Relaxed surfaces of GeHfZr2O8 (I-42m)

Miller indices refer to the conventional cell with roughly a = 5.0 Å, c = 10.5 Å. A slab's termination, or an adsorbate's site, needn't be the most stable one. Unless it was free, the lattice is the bulk crystal's, which may come from another functional.

A (112) slab (4 Ge, 4 Hf, 32 O and 8 Zr atoms), relaxed in r2SCAN with the first 20 atoms held:
48
Lattice="6.317 0 0 0 7.0794 0 0 0 25.8878" pbc="T T F"
O 1.614 0 10.85
O 5.553 1.517 11.073
O 5.553 5.562 11.073
Ge 0 0 11.59
Zr 3.159 1.77 11.59
Hf 0 3.54 11.59
Zr 3.159 5.31 11.59
O 4.161 3.54 11.801
O 3.727 0 12.442
O 1.381 2.157 12.524
O 1.381 4.922 12.524
O 6.231 0 13.364
O 5.948 3.54 13.782
O 3.569 2.022 14.005
O 3.569 5.057 14.005
Hf 4.334 0 14.522
Zr 1.175 1.77 14.522
Ge 4.334 3.54 14.522
Zr 1.175 5.31 14.522
O 2.178 0 14.733
O 3.801 0 7.595
O 3.716 3.54 7.946
O 1.206 2.006 8.132
O 1.206 5.073 8.132
Ge 2.025 3.54 8.581
Hf 2.08 0 8.655
O 6.15 0 8.744
Zr 5.094 1.743 8.684
Zr 5.094 5.337 8.684
O 5.694 3.54 9.505
O 3.386 1.39 9.644
O 3.386 5.69 9.644
O 1.901 3.54 10.4
O 1.758 3.54 15.391
O 5.723 1.385 15.461
O 5.723 5.695 15.461
O 4.312 3.54 16.279
O 3.979 0 16.635
O 1.558 1.529 16.903
O 1.558 5.551 16.903
Ge 2.306 0 17.019
Zr 5.445 1.769 17.528
Hf 2.489 3.54 17.482
Zr 5.445 5.311 17.528
O 0.256 3.54 17.984
O 6.013 0 18.28
O 3.681 2.152 18.353
O 3.681 4.927 18.353

A (100) slab (5 Ge, 5 Hf, 40 O and 10 Zr atoms), relaxed in r2SCAN:
60
Lattice="5.0059 0 0 0 10.4643 0 0 0 27.1576" pbc="T T F"
O 3.763 4.085 7.519
O 1.243 6.379 7.519
O 3.983 1.144 7.702
O 1.023 9.32 7.702
Zr 2.881 2.666 8.55
Zr 2.125 7.798 8.55
Ge 0 0 8.563
Hf 0 5.232 8.566
O 1.037 3.538 9.263
O 3.969 6.926 9.263
O 1.131 0.905 9.624
O 3.875 9.559 9.624
O 3.639 4.287 10.079
O 1.367 6.177 10.079
O 3.523 1.743 10.213
O 1.483 8.721 10.213
Hf 2.503 0 11.058
Zr 0.095 2.658 11.05
Ge 2.503 5.232 11.064
Zr 4.911 7.806 11.05
O 1.525 1.662 12.054
O 1.41 4.291 12.079
O 3.596 6.173 12.079
O 3.481 8.802 12.054
O 3.925 0.925 12.522
O 1.081 9.539 12.522
O 4.036 3.571 12.622
O 0.97 6.894 12.622
Ge 0 0 13.579
Zr 2.503 2.583 13.579
Hf 0 5.232 13.579
Zr 2.503 7.881 13.579
O 0.97 3.571 14.535
O 4.036 6.894 14.535
O 1.081 0.925 14.636
O 3.925 9.539 14.636
O 3.481 1.662 15.104
O 3.596 4.291 15.079
O 1.41 6.173 15.079
O 1.525 8.802 15.104
Hf 2.503 0 16.1
Zr 4.911 2.658 16.107
Ge 2.503 5.232 16.093
Zr 0.095 7.806 16.107
O 1.483 1.743 16.945
O 3.523 8.721 16.945
O 1.367 4.287 17.079
O 3.639 6.177 17.079
O 3.875 0.905 17.534
O 1.131 9.559 17.534
O 3.969 3.538 17.894
O 1.037 6.926 17.894
Ge 0 0 18.594
Zr 2.125 2.666 18.608
Hf 0 5.232 18.591
Zr 2.881 7.798 18.608
O 1.023 1.144 19.455
O 3.983 9.32 19.455
O 1.243 4.085 19.638
O 3.763 6.379 19.638

A (001) slab (2 Ge, 2 Hf, 16 O and 4 Zr atoms), relaxed in r2SCAN with the first 8 atoms held:
24
Lattice="5.0059 0 0 0 5.0059 0 0 0 24.7196" pbc="T T F"
Zr 2.503 0 11.039
Zr 0 2.503 11.039
O 0.978 0.978 11.987
O 4.028 4.028 11.987
O 3.576 1.43 12.732
O 1.43 3.576 12.732
Hf 0 0 13.655
Ge 2.503 2.503 13.655
O 3.833 1.173 7.556
O 1.173 3.833 7.556
Ge 0 0 8.231
Hf 2.503 2.503 8.494
O 1.08 1.08 9.203
O 3.926 3.926 9.203
O 3.456 1.55 10.153
O 1.55 3.456 10.153
O 1.42 1.42 14.544
O 3.586 3.586 14.544
O 4.008 0.998 15.373
O 0.998 4.008 15.373
Zr 2.503 0 16.268
Zr 0 2.503 16.268
O 1.349 1.349 17.218
O 3.657 3.657 17.218

A (111) slab (7 Ge, 7 Hf, 56 O and 14 Zr atoms), relaxed in r2SCAN with the first 31 atoms held:
84
Lattice="7.0794 0 0 -3.5397 11.0468 0 0 0 26.864" pbc="T T F"
O 3.54 5.344 11.205
O 1.383 0.445 11.683
O 5.697 0.445 11.683
O 0 5.182 11.684
O 3.54 7.89 11.924
Zr -1.77 6.867 11.987
Zr 1.77 6.867 11.987
O 1.517 2.948 12.53
O 5.562 2.948 12.53
O 0 7.642 12.658
Ge 0 3.822 12.825
Hf 3.54 3.822 12.825
O 0 10.3 12.882
O 2.157 5.401 13.36
O 4.922 5.401 13.36
O 3.54 10.138 13.36
O 3.54 1.8 13.601
Zr 1.77 0.777 13.664
Zr 5.31 0.777 13.664
O -2.022 7.904 14.206
O 2.022 7.904 14.206
O 0 1.551 14.334
Hf 0 8.778 14.502
Ge 3.54 8.778 14.502
O 0 4.21 14.558
O 3.54 4.048 15.037
O -1.383 10.358 15.036
O 1.383 10.358 15.036
Zr -1.77 5.733 15.34
Zr 1.77 5.733 15.34
O 0 6.756 15.277
O 1.962 9.717 7.322
O -2.076 9.789 7.469
O 0.254 6.191 7.842
Ge 3.426 10.244 8.112
Hf -0.015 10.924 8.08
O 4.944 1.226 8.234
O 2.171 1.282 8.264
O 3.578 6.377 8.345
Zr 1.607 7.541 8.36
O -0.021 8.802 8.551
Zr -1.834 7.914 8.758
O 2.028 4.087 9.228
O 5.116 4.072 9.204
O 3.433 8.761 9.254
Ge 3.579 4.922 9.447
O -0.041 0.24 9.523
Hf 0.048 4.913 9.527
O -1.339 6.497 10.025
O 1.376 6.552 10.039
O 3.541 0.08 10.072
Zr 1.811 1.87 10.125
Zr 5.309 1.873 10.092
O 0.021 2.867 10.064
O -1.54 8.967 10.78
O 3.561 2.607 10.897
O 1.53 8.991 10.998
Ge -0.004 9.786 11.219
Hf 3.477 9.939 11.242
O 2.069 1.842 16.024
O 5.066 1.823 16.086
O 3.422 6.5 16.17
O 3.59 9.146 16.236
Ge 3.569 2.765 16.338
Hf 0.04 2.637 16.373
O 0.066 8.982 16.618
O 5.686 4.265 16.722
O 1.305 4.424 16.71
Zr -1.668 10.662 17.028
O 0.059 0.606 17.145
Zr 1.775 10.636 17.063
O -1.632 6.634 17.479
O 3.556 0.273 17.777
Ge -0.349 7.806 17.846
Hf 3.43 7.739 17.912
O 3.482 3.456 17.998
O 1.143 6.872 18.044
O 0.393 2.948 18.38
O -1.75 8.877 18.44
O 2.338 9.282 18.448
Zr 5.038 4.832 18.551
Zr 1.361 4.639 18.664
O 3.39 5.944 19.05
O -0.388 5.152 19.571

A (103) slab (4 Ge, 4 Hf, 32 O and 8 Zr atoms), relaxed in r2SCAN with the first 18 atoms held:
48
Lattice="5.0059 0 0 -2.503 9.152 0 0 0 26.0951" pbc="T T F"
O 1.525 8.187 11.001
O 3.481 2.174 11.127
Zr 2.503 0.38 11.221
Hf 2.503 3.929 11.936
O 1.073 5.63 11.876
O 1.073 2.228 11.997
O -1.525 5.684 12.746
Zr 2.503 7.478 12.652
O -0.978 8.822 12.871
O 3.933 0.468 13.224
Ge 0 1.875 13.367
O 3.933 3.283 13.511
O 1.525 4.08 13.863
O 0.978 7.218 13.989
Zr 0 5.424 14.083
O 1.073 1.522 14.738
Hf 0 8.974 14.798
O -1.43 7.273 14.859
O -1.444 8.765 7.442
O 1.563 2.53 7.848
O 3.274 6.244 8.05
Ge 2.006 0.881 8.101
O 4.092 3.311 8.152
Zr 2.569 4.491 8.478
O 3.547 0.427 8.828
Hf 2.531 7.856 8.991
O 1.083 6.28 9.105
Zr -0.038 2.563 9.699
O 1.055 0.727 9.761
O 1.477 3.837 10.092
O -1.125 4.638 10.343
Ge 0.038 6.003 10.471
O -1.071 7.41 10.574
Zr 2.451 3.283 15.53
O 3.496 1.5 15.681
O -1.026 4.68 15.683
O 1.422 5.435 16.019
Ge 2.537 6.805 16.213
O 1.307 8.098 16.393
O 1.457 0.032 16.925
O 1.184 3.056 17.051
Zr -0.185 1.418 17.231
Hf -0.029 4.766 17.507
O -1.384 6.523 17.544
O 3.876 3.162 17.894
Zr 0.196 8.054 18.145
O 3.978 0.321 18.686
O 0.783 6.229 18.666

A (107) slab (8 Ge, 8 Hf, 64 O and 16 Zr atoms), relaxed in r2SCAN with the first 41 atoms held:
96
Lattice="5.0059 0 0 -2.503 18.2852 0 0 0 27.8669" pbc="T T F"
Zr 0 10.938 11.554
O 3.933 4.286 11.773
O 3.481 6.806 11.797
Hf 2.503 0.596 11.912
O 0.978 12.671 12.026
O 1.43 15.191 12.051
Zr 2.503 8.539 12.27
O 1.073 2.23 12.386
O 1.525 4.933 12.357
Ge 2.503 16.483 12.628
O -0.978 9.748 12.899
O -1.43 12.45 12.869
Zr 0 6.141 12.986
O 3.481 2.01 13.23
O 1.43 17.775 13.205
Hf 0 14.085 13.344
O 0.978 7.874 13.459
O 1.43 10.394 13.483
Zr 2.503 3.743 13.702
O 1.525 0.136 13.789
O -1.43 15.719 13.819
Ge 2.503 11.686 14.06
O 4.028 4.951 14.331
O 3.576 7.654 14.302
Zr 0 1.345 14.418
O 1.43 12.978 14.637
O 0.978 15.498 14.662
Hf 0 9.288 14.776
O 0.978 3.078 14.891
O 1.43 5.598 14.916
Zr 0 17.231 15.135
O -0.978 13.625 15.221
O -1.43 10.922 15.251
Ge 2.503 6.89 15.493
O 3.576 2.857 15.734
O 4.028 0.154 15.764
Zr 2.503 14.833 15.851
O 1.43 8.182 16.07
O 0.978 10.702 16.094
Hf 0 4.491 16.209
O -1.525 16.566 16.323
O 1.38 3.079 7.469
O 3.97 0.845 8.079
Zr 0.391 4.599 8.28
O 1.743 5.884 8.624
O 1.175 8.81 8.552
Zr 2.686 2.201 8.731
O -1.319 16.623 8.833
O 3.639 3.942 9.092
O -0.776 6.418 9.17
Hf 2.377 10.268 9.319
O 1.372 14.598 9.438
Zr -2.459 18.122 9.437
O 1.219 11.777 9.526
Ge 0.176 7.826 9.625
O 1.555 1.071 9.983
O 1.158 3.783 10.056
Zr -0.055 15.778 10.138
O -1.017 9.07 10.224
O -1.391 11.703 10.263
Hf 2.639 5.502 10.404
O 3.961 1.726 10.638
O 0.998 17.474 10.573
Zr 2.289 13.341 10.677
O 1.193 7.141 10.926
O 1.555 9.754 11.019
Ge 0.018 3.021 11.228
O -1.042 14.482 11.311
O -1.42 17.263 11.461
O 1.454 0.853 16.518
Zr -0.069 12.343 16.493
O 3.55 6.125 16.691
O -1.031 8.772 16.652
Ge 2.656 2.118 17.081
O 1.314 13.723 17.075
O 0.977 16.479 17.301
Zr 2.388 9.795 17.381
O 1.599 3.452 17.547
O 0.974 5.975 17.594
Hf 2.481 18.035 17.583
O 3.277 11.812 17.725
O -1.387 14.509 17.932
O 4.117 4.016 17.986
Zr -0.132 7.63 18.111
O 3.711 1.191 18.161
Zr 2.678 5.177 18.426
Ge -0.238 15.822 18.458
O 1.342 8.792 18.661
O 0.711 11.894 18.751
O -1.307 17.119 18.946
Hf 2.062 13.51 18.967
O -1.245 9.689 19.16
O 3.674 6.627 19.34
Ge -0.871 11.35 19.327
O 0.833 14.935 19.568
O 3.27 12.514 20.282

A (213) slab (6 Ge, 6 Hf, 48 O and 12 Zr atoms), relaxed in r2SCAN with the first 27 atoms held:
72
Lattice="6.317 0 0 1.9835 11.0164 0 0 0 26.1839" pbc="T T F"
O 1.744 9.229 11.148
Hf 2.35 1.852 11.268
O 1.586 3.939 11.308
O 6.511 1.795 11.471
O 3.964 5.461 11.497
Zr 5.509 3.558 11.739
O 3.731 0.27 11.801
O 4.248 8.984 12.036
O 1.586 6.864 12.116
Ge 2.35 5.264 12.21
O 3.731 2.936 12.537
Zr 5.509 6.97 12.681
O 6.077 5.037 13.032
Hf 2.35 8.676 13.152
O 7.903 10.763 13.192
O 1.981 1.268 13.381
O 6.511 8.62 13.355
Zr 5.509 10.382 13.623
O 3.731 7.094 13.685
O 2.264 4.792 13.92
O 5.92 2.671 14
Ge 0.367 1.071 14.094
O 3.731 9.76 14.421
Zr 3.525 2.777 14.565
O 4.094 0.844 14.916
Hf 6.684 4.483 15.036
O 5.92 6.57 15.076
O 4.102 10.362 7.429
O 3.536 1.415 7.556
O 7.14 8.675 7.75
O 6.139 2.77 7.776
Hf 6.055 10.319 7.831
Zr 1.228 0.966 8.173
O 3.629 4.267 8.326
O 6.187 6.104 8.338
Ge 4.44 2.694 8.406
O 5.718 0.238 8.71
Zr 1.099 4.41 8.941
O 1.808 2.463 9.338
O 2.218 5.996 9.408
Hf 4.418 5.998 9.422
O 3.48 8.053 9.384
Zr 7.428 7.724 9.477
O 5.785 9.75 9.707
O 5.707 4.381 9.971
O 1.554 0.047 10.149
O 4.286 2.136 10.129
Ge 4.134 9.364 10.332
O 5.74 7.169 10.626
Zr 5.489 0.132 10.838
O 1.973 8.001 15.263
O 4.477 4.44 15.471
O 1.713 2.869 15.599
Zr 3.561 6.462 15.557
O 0.342 0.59 15.78
O 5.974 9.449 15.922
O 1.897 5.403 16.201
Ge 6.719 7.852 16.158
Zr 3.477 9.667 16.513
Hf 4.819 0.252 16.929
O 4.075 7.794 16.864
O 3.915 2.384 16.952
O 6.273 4.163 17.193
Ge 4.54 3.952 17.293
O 2.62 0.16 17.464
Zr 1.456 1.92 17.485
O 8.071 9.767 17.451
O 6.939 7.07 17.728
O 3.724 5.271 18.045
O 6.03 1.351 18.145
Zr 1.613 5.297 18.115
O 1.85 3.414 18.74

A (211) slab (5 Ge, 5 Hf, 40 O and 10 Zr atoms), relaxed in r2SCAN with the first 24 atoms held:
60
Lattice="6.317 0 0 0.3667 9.481 0 0 0 26.9996" pbc="T T F"
Zr 1.175 2.059 11.451
O 5.098 2.444 11.878
O 2.522 7.964 11.92
Hf 0.367 8.159 11.998
O 4.786 9.234 12.431
Zr 5.509 4.779 12.546
O 3.114 5.353 12.504
O 0.969 3.768 12.556
O 0.606 0.607 12.775
O 5.303 6.777 12.932
Ge 4.334 1.398 13.093
O 2.719 2.084 13.369
Zr 3.525 7.499 13.64
O 4.506 3.922 14.109
O 1.131 7.884 14.068
Hf 2.35 4.118 14.187
O 0.453 5.192 14.62
Zr 1.175 0.737 14.735
O 5.098 1.311 14.693
O 3.319 9.207 14.745
O 2.956 6.047 14.964
O 0.969 2.735 15.121
Ge 0.367 6.838 15.282
O 5.069 7.524 15.558
O 6.201 7.532 8.123
O 2.12 9.181 8.284
Ge 0.376 9.156 8.69
O 4.827 0.647 8.795
Zr 5.383 6.32 9.488
O 3.242 6.425 9.609
O 0.159 2.408 9.796
Hf 4.497 2.486 9.971
Zr 3.148 8.78 10.042
O 2.594 3.684 10.305
O 1.001 9.227 10.396
O 5.048 4.543 10.466
O 5.107 7.891 10.5
O 2.956 1.214 10.649
Ge 2.443 5.36 10.825
O 0.779 6.133 10.93
Zr 5.533 3.504 15.859
Hf 4.283 0.107 16.309
O 3.205 3.843 16.256
O 0.478 9.337 16.405
O 2.479 1.169 16.817
O 1.298 6.791 16.771
Zr 3.506 6.207 16.953
O 5.056 1.979 17.092
O 5.362 5.205 17.131
Ge 2.56 2.801 17.571
O 3.525 8.24 17.588
O 0.884 3.424 17.698
Zr 1.501 8.858 18.101
O 2.628 5.446 18.52
Hf 0.643 5.564 18.575
Zr 5.619 2.575 19.027
O 3.535 2.66 19.014
O 0.586 7.478 19.149
O 0.429 0.928 19.158
O 6.103 4.302 19.849
